Relaxed surfaces of Y4C2Se (R-3m)

Miller indices refer to the conventional cell with roughly a = 3.7 Å, c = 38.6 Å. A slab's termination, or an adsorbate's site, needn't be the most stable one. Unless it was free, the lattice is the bulk crystal's, which may come from another functional.

A (0001) slab (2 C, 1 Se and 4 Y atoms), relaxed in RPBE:
7
Lattice="3.6757 0 0 -1.8378 3.1832 0 0 0 24.5202" pbc="T T F"
Y 0 0 7.634
C 0 2.122 8.819
Y 1.838 1.061 10.298
Se 0 0 12.26
Y 0 2.122 14.223
C 1.838 1.061 15.702
Y 0 0 16.887

A (0001) slab with N added as an adsorbate (6 C, 1 N, 3 Se and 12 Y atoms), relaxed in RPBE with the first 12 atoms held:
22
Lattice="0 6.3664 0 -5.5135 3.1832 0 0 0 24.5202" pbc="T T F"
Y 0 0 6.384
Y -1.838 3.183 6.384
Y -3.676 6.366 6.384
C -3.676 2.122 7.569
C 0 2.122 7.569
C -1.838 5.305 7.569
Y -1.838 1.061 9.048
Y -3.676 4.244 9.048
Y 0 4.244 9.048
Se 0 0 11.01
Se -1.838 3.183 11.01
Se -3.676 6.366 11.01
Y -1.838 5.306 12.977
Y -3.676 2.122 13.079
Y 0 2.122 13.079
C -1.838 1.065 14.374
C -3.68 4.242 14.374
C -5.509 7.425 14.374
Y -1.838 3.374 15.742
Y -3.512 6.272 15.741
Y -0.166 6.271 15.742
N -1.839 5.306 16.762

A (0001) slab with N added as an adsorbate (6 C, 1 N, 3 Se and 12 Y atoms), relaxed in RPBE with the first 12 atoms held:
22
Lattice="0 6.3664 0 -5.5135 3.1832 0 0 0 24.5202" pbc="T T F"
Y 0 0 6.384
Y -1.838 3.183 6.384
Y -3.676 6.366 6.384
C -3.676 2.122 7.569
C 0 2.122 7.569
C -1.838 5.305 7.569
Y -1.838 1.061 9.048
Y -3.676 4.244 9.048
Y 0 4.244 9.048
Se 0 0 11.01
Se -1.838 3.183 11.01
Se -3.676 6.366 11.01
Y -0.002 2.124 13.032
Y -1.836 5.307 13.032
Y -3.676 8.486 13.032
C -3.676 4.245 14.12
C -1.838 1.061 14.525
C 0 4.245 14.525
Y -5.38 3.26 15.736
Y -1.971 3.26 15.736
Y -3.676 6.213 15.736
N -3.676 4.245 16.798

A (0001) slab (2 C, 1 Se and 4 Y atoms), relaxed in r2SCAN+rVV10:
7
Lattice="3.6929 0 0 -1.8465 3.1982 0 0 0 24.4881" pbc="T T F"
Y 0 0 7.713
C 0 2.132 8.878
Y 1.846 1.066 10.339
Se 0 0 12.244
Y 0 2.132 14.149
C 1.846 1.066 15.61
Y 0 0 16.775

A (1 0 -1 10) slab (10 C, 5 Se and 20 Y atoms), relaxed in r2SCAN+rVV10:
35
Lattice="3.6929 0 0 0 16.6659 0 0 0 26.1121" pbc="T T F"
Se 0 8.368 7.809
Y 1.846 10.668 7.796
C 0 12.372 7.838
Y 1.846 13.976 7.76
Y 1.846 6.261 8.594
Y 1.846 2.951 8.718
C 0 4.473 8.82
C 1.846 14.476 10.127
Y 0 12.7 10.245
Y 0 16.141 10.171
Se 1.846 10.496 10.544
Y 0 8.343 10.939
C 1.846 6.623 11.005
Y 0 4.943 11.142
Y 1.846 1.482 12.608
C 0 16.502 12.639
Y 1.846 14.761 12.683
Se 0 12.574 13.056
Y 1.846 10.388 13.429
Y 1.846 7.001 13.504
C 0 8.647 13.473
Y 0 3.54 14.97
C 1.846 1.86 15.107
Y 0 0.14 15.173
Se 1.846 14.653 15.568
Y 0 9.007 15.941
Y 0 12.449 15.867
C 1.846 10.672 15.985
C 0 4.01 17.292
Y 1.846 5.531 17.394
Y 1.846 2.221 17.518
Se 0 0.115 18.303
C 0 12.777 18.274
Y 1.846 14.481 18.317
Y 1.846 11.172 18.352
